Relaxed surfaces of MnTe (F-43m)

Miller indices refer to the conventional cell with roughly a = 6.3 Å. A slab's termination, or an adsorbate's site, needn't be the most stable one. Unless it was free, the lattice is the bulk crystal's, which may come from another functional.

A (100) slab (8 Mn and 8 Te atoms), relaxed in r2SCAN:
16
Lattice="6.3007 0 0 0 6.3007 0 0 0 26.9388" pbc="T T F"
Te 1.672 1.539 8.725
Te 4.629 4.762 8.725
Mn 0 3.15 9.969
Mn 0 0 10.166
Mn 3.15 3.15 10.249
Te 4.769 1.612 11.901
Te 1.531 4.689 11.901
Mn 3.15 0 13.42
Mn 0 3.15 13.531
Te 1.612 1.531 15.051
Te 4.689 4.77 15.051
Mn 3.15 3.15 16.702
Mn 0 0 16.785
Mn 3.15 0 16.981
Te 4.762 1.672 18.226
Te 1.539 4.629 18.226

A (100) slab (8 Mn and 8 Te atoms), relaxed in r2SCAN with the first 8 atoms held:
16
Lattice="6.3007 0 0 0 6.3007 0 0 0 25.3565" pbc="T T F"
Te 1.575 1.575 10.305
Te 4.726 4.726 10.305
Mn 0 0 11.887
Mn 3.15 3.15 11.887
Te 4.726 1.575 13.469
Te 1.575 4.726 13.469
Mn 3.15 0 15.052
Mn 0 3.15 15.052
Te 4.726 1.575 7.256
Te 1.575 4.726 7.256
Mn 3.15 0 8.691
Mn 0 3.15 8.691
Te 1.575 1.575 16.686
Te 4.726 4.726 16.686
Mn 0 0 18.31
Mn 3.15 3.15 18.31

A (111) slab (12 Mn and 12 Te atoms), relaxed in r2SCAN with the first 8 atoms held:
24
Lattice="7.7402 0 0 0 8.9106 0 0 0 22.4773" pbc="T T F"
Mn 5.176 0 10.783
Mn 1.306 2.228 10.783
Mn 5.176 4.455 10.783
Mn 1.306 6.683 10.783
Te 2.6 0 11.694
Te 6.47 2.228 11.694
Te 2.6 4.455 11.694
Te 6.47 6.683 11.694
Te 5.111 0.069 8.08
Te 1.241 2.158 8.08
Te 5.111 4.525 8.08
Te 1.241 6.614 8.08
Mn 3.788 2.341 9.11
Mn 7.658 4.342 9.11
Mn 3.788 6.796 9.11
Mn 7.658 8.797 9.11
Mn 6.437 2.25 14.608
Mn 2.566 4.433 14.608
Mn 6.437 6.706 14.608
Mn 2.566 8.888 14.608
Te 7.721 0.024 15.275
Te 3.851 2.204 15.275
Te 7.721 4.479 15.275
Te 3.85 6.659 15.275

A (110) slab (12 Mn and 12 Te atoms), relaxed in r2SCAN:
24
Lattice="7.7402 0 0 2.6113 7.2865 0 0 0 25.4182" pbc="T T F"
Te 3.924 2.765 6.94
Te 9.099 6.408 6.94
Mn 4.239 0.277 7.831
Mn 1.674 3.921 7.831
Mn 5.077 3.551 9.251
Mn 10.253 7.194 9.251
Te 7.652 2.647 9.428
Te 5.088 6.29 9.428
Te 3.791 2.671 11.536
Te 8.966 6.314 11.536
Mn 8.945 3.575 11.654
Mn 6.381 7.218 11.654
Mn 5.075 3.575 13.765
Mn 10.251 7.218 13.765
Te 7.661 2.671 13.882
Te 5.096 6.314 13.882
Te 3.782 2.647 15.99
Te 8.958 6.29 15.99
Mn 8.947 3.551 16.167
Mn 6.382 7.194 16.167
Mn 0.368 0.277 17.588
Mn 5.544 3.921 17.588
Te 7.794 2.765 18.478
Te 5.229 6.408 18.478

A (331) slab (32 Mn and 32 Te atoms), relaxed in r2SCAN with the first 24 atoms held:
64
Lattice="8.9106 0 0 0 19.5039 0 0 0 26.2081" pbc="T T F"
Mn 2.228 8.734 11.478
Mn 6.683 8.734 11.478
Mn 0 18.486 11.478
Mn 4.455 18.486 11.478
Te 2.228 0.523 11.839
Te 6.683 0.523 11.839
Te 0 10.275 11.839
Te 4.455 10.275 11.839
Mn 0 5.144 12.923
Mn 4.455 5.144 12.923
Mn 2.228 14.896 12.923
Mn 6.683 14.896 12.923
Te 2.228 6.685 13.285
Te 6.683 6.685 13.285
Te 0 16.437 13.285
Te 4.455 16.437 13.285
Mn 2.228 1.554 14.369
Mn 6.683 1.554 14.369
Mn 0 11.306 14.369
Mn 4.455 11.306 14.369
Te 0 3.095 14.731
Te 4.455 3.095 14.731
Te 2.228 12.847 14.731
Te 6.683 12.847 14.731
Te 2.269 1.565 7.418
Te 6.725 1.565 7.418
Mn 0.063 0.474 8.386
Mn 4.518 0.474 8.386
Te 2.263 7.914 8.894
Te 6.719 7.914 8.894
Te 4.394 17.326 9.016
Te 8.849 17.326 9.016
Mn 0.05 6.606 9.567
Mn 4.506 6.606 9.567
Mn 2.208 2.566 9.916
Mn 6.663 2.566 9.916
Te 4.442 4.03 10.4
Te 8.897 4.03 10.4
Te 2.303 13.864 10.428
Te 6.758 13.864 10.428
Mn 2.13 16.583 10.438
Mn 6.585 16.583 10.438
Mn 0.113 12.917 11.75
Mn 4.568 12.917 11.75
Mn 2.237 7.888 15.848
Mn 6.692 7.888 15.848
Mn 4.441 17.524 15.968
Mn 8.897 17.524 15.968
Te 4.453 9.433 16.206
Te 8.908 9.433 16.206
Te 2.219 19.042 16.172
Te 6.675 19.042 16.172
Mn 2.239 14.625 16.768
Mn 6.694 14.625 16.768
Mn 4.447 4.347 17.313
Mn 8.902 4.347 17.313
Te 2.228 5.801 17.568
Te 6.683 5.801 17.568
Mn 2.287 1.819 17.791
Mn 6.743 1.819 17.791
Te 0.001 15.582 17.839
Te 4.456 15.582 17.839
Te 0.042 2.311 19.126
Te 4.497 2.311 19.126

A (331) slab (32 Mn and 32 Te atoms), relaxed in r2SCAN with the first 24 atoms held:
64
Lattice="8.9106 0 0 0 19.5039 0 0 0 26.2081" pbc="T T F"
Mn 2.228 8.734 11.478
Mn 6.683 8.734 11.478
Mn 0 18.486 11.478
Mn 4.455 18.486 11.478
Te 2.228 0.523 11.839
Te 6.683 0.523 11.839
Te 0 10.275 11.839
Te 4.455 10.275 11.839
Mn 0 5.144 12.923
Mn 4.455 5.144 12.923
Mn 2.228 14.896 12.923
Mn 6.683 14.896 12.923
Te 2.228 6.685 13.285
Te 6.683 6.685 13.285
Te 0 16.437 13.285
Te 4.455 16.437 13.285
Mn 2.228 1.554 14.369
Mn 6.683 1.554 14.369
Mn 0 11.306 14.369
Mn 4.455 11.306 14.369
Te 0 3.095 14.731
Te 4.455 3.095 14.731
Te 2.228 12.847 14.731
Te 6.683 12.847 14.731
Te 2.254 1.562 7.424
Te 6.71 1.562 7.424
Mn 0.048 0.454 8.38
Mn 4.503 0.454 8.38
Te 2.257 7.917 8.893
Te 6.713 7.917 8.893
Te 4.371 17.314 9.023
Te 8.826 17.314 9.023
Mn 0.044 6.599 9.548
Mn 4.499 6.599 9.548
Mn 2.202 2.563 9.92
Mn 6.657 2.563 9.92
Te 4.436 4.032 10.404
Te 8.891 4.032 10.404
Te 2.295 13.867 10.425
Te 6.75 13.867 10.425
Mn 2.105 16.591 10.463
Mn 6.561 16.591 10.463
Mn 0.102 12.919 11.736
Mn 4.557 12.919 11.736
Mn 2.23 7.902 15.833
Mn 6.685 7.902 15.833
Mn 4.449 17.506 15.961
Mn 8.904 17.506 15.961
Te 4.446 9.434 16.214
Te 8.902 9.434 16.214
Te 2.226 19.03 16.164
Te 6.682 19.03 16.164
Mn 2.244 14.63 16.76
Mn 6.7 14.63 16.76
Mn 0.001 4.356 17.293
Mn 4.457 4.356 17.293
Te 2.235 5.817 17.555
Te 6.69 5.817 17.555
Mn 2.297 1.75 17.833
Mn 6.752 1.75 17.833
Te 0.006 15.578 17.844
Te 4.462 15.578 17.844
Te 0.053 2.344 19.132
Te 4.508 2.344 19.132
